Relaxed structures: KTaO3/BiGa0.25Sc0.75O3 on SrTiO3(001)

Each layer is strained to the substrate's lattice, and an alloy is one ordered cell. In a superlattice, the layers' middles were held while the interfaces relaxed.

Bulk BiGa0.25Sc0.75O3, strained in its (001) plane, started from a⁻a⁻c⁻ tilts (BiGa0.25Sc0.75O3), relaxed in r2SCAN:
{"group": "P-1", "cell": {"a": 5.524, "b": 5.524, "c": 8.145, "alpha": 90.08, "beta": 90.11, "gamma": 90.0}, "sites": [["Bi", "2i", 0.0071, 0.461, 0.2437], ["Bi", "2i", 0.4884, 0.9648, 0.2474], ["Ga", "1a", 0, 0, 0], ["O", "2i", 0.1045, 0.9735, 0.7567], ["O", "2i", 0.1859, 0.7056, 0.0475], ["O", "2i", 0.1868, 0.6898, 0.445], ["O", "2i", 0.2937, 0.1944, 0.0525], ["O", "2i", 0.3143, 0.1878, 0.4463], ["O", "2i", 0.3968, 0.4767, 0.7515], ["Sc", "1b", 0, 0, 0.5], ["Sc", "1e", 0.5, 0.5, 0], ["Sc", "1h", 0.5, 0.5, 0.5]]}
